Relaxed crystal structures

PdSiS (P213), relaxed in r2SCAN+rVV10:
{"group": "P2_13", "cell": {"a": 5.802}, "sites": [["Pd", "4a", 0.0086, 0.0086, 0.0086], ["Si", "4a", 0.6036, 0.6036, 0.6036], ["S", "4a", 0.3853, 0.3853, 0.3853]]}

Si2TeS (P21), relaxed in r2SCAN+rVV10:
{"group": "P2_1", "cell": {"a": 7.143, "b": 4.007, "c": 7.447, "beta": 105.12}, "sites": [["Si", "2a", 0.2566, 0, 0.09], ["Si", "2a", 0.7907, 0.0005, 0.086], ["S", "2a", 0.0741, -0.0482, 0.2802], ["Te", "2a", 0.5858, 0.9013, 0.3094]]}

Si4TeS2 (Pmn21), relaxed in r2SCAN+rVV10:
{"group": "Pmn2_1", "cell": {"a": 11.65, "b": 7.217, "c": 3.94}, "sites": [["Si", "4b", 0.1021, -0.0138, 0.494], ["Si", "4b", 0.1446, 0.1565, 0], ["Te", "2a", 0, 0.4106, 0.094], ["S", "4b", 0.3126, 0.2807, 0.0315]]}

Si2TeS (Cc), relaxed in r2SCAN+rVV10:
{"group": "Cc", "cell": {"a": 7.947, "b": 7.121, "c": 14.81, "beta": 90.01}, "sites": [["Si", "4a", 0.004, 0.3875, 0.0432], ["Si", "4a", 0.0033, 0.8675, 0.0433], ["Si", "4a", 0.7529, 0.3893, -0.0427], ["Si", "4a", 0.7533, 0.865, -0.0433], ["Te", "4a", 0.0275, 0.1276, 0.1584], ["Te", "4a", 0.7851, 0.1275, -0.1564], ["S", "4a", 0.5376, 0.1274, 0.1309], ["S", "4a", 0.2732, 0.1267, -0.1329]]}

Si2TeS (P1), relaxed in r2SCAN+rVV10:
{"group": "P1", "cell": {"a": 7.96, "b": 7.095, "c": 7.61, "alpha": 103.94, "beta": 88.02, "gamma": 90.28}, "sites": [["Si", "1a", 0, 0.2868, 0.087], ["Si", "1a", -0.0009, 0.7597, 0.088], ["Si", "1a", 0.5014, 0.2853, 0.0944], ["Si", "1a", 0.4994, 0.7614, 0.0957], ["Si", "1a", 0.2572, 0.2419, 0.9184], ["Si", "1a", 0.2561, 0.7111, 0.9204], ["Si", "1a", 0.754, 0.2232, 0.9176], ["Si", "1a", 0.7522, 0.7386, 0.9203], ["Te", "1a", 0.0634, 0.0798, 0.3042], ["Te", "1a", 0.5554, 0.081, 0.3165], ["Te", "1a", 0.2313, 0.9169, 0.6961], ["Te", "1a", 0.8134, 0.4239, 0.6881], ["S", "1a", -0.0393, 0.5698, 0.2696], ["S", "1a", 0.477, 0.5697, 0.2775], ["S", "1a", 0.7282, 0.935, 0.7453], ["S", "1a", 0.3124, 0.431, 0.7389]]}

Si2TeS (P1), relaxed in r2SCAN+rVV10:
{"group": "P1", "cell": {"a": 7.997, "b": 10.703, "c": 9.016, "alpha": 126.43, "beta": 89.74, "gamma": 90.1}, "sites": [["Si", "1a", 0, 0.2155, 0.088], ["Si", "1a", 0.0189, 0.5604, 0.0928], ["Si", "1a", 0.0092, 0.8662, 0.0883], ["Si", "1a", 0.5034, 0.2305, 0.0888], ["Si", "1a", 0.519, 0.5519, 0.0906], ["Si", "1a", 0.5123, 0.8692, 0.0932], ["Si", "1a", 0.2524, 0.1334, 0.9217], ["Si", "1a", 0.2692, 0.4715, 0.9143], ["Si", "1a", 0.2626, 0.7816, 0.9194], ["Si", "1a", 0.753, 0.1422, 0.9141], ["Si", "1a", 0.7702, 0.4634, 0.9142], ["Si", "1a", 0.7604, 0.7785, 0.9116], ["Te", "1a", 0.0482, 0.1531, 0.312], ["Te", "1a", 0.5576, 0.1609, 0.3089], ["Te", "1a", 0.3122, 0.8482, 0.7001], ["Te", "1a", 0.802, 0.8516, 0.6922], ["Te", "1a", 0.046, 0.5019, 0.3225], ["Te", "1a", 0.2932, 0.1827, 0.6841], ["S", "1a", 0.5356, 0.4821, 0.2719], ["S", "1a", 0.7936, 0.2126, 0.7338], ["S", "1a", 0.0284, 0.8101, 0.2815], ["S", "1a", 0.539, 0.8037, 0.2798], ["S", "1a", 0.2897, 0.5328, 0.7262], ["S", "1a", 0.7821, 0.5257, 0.7245]]}
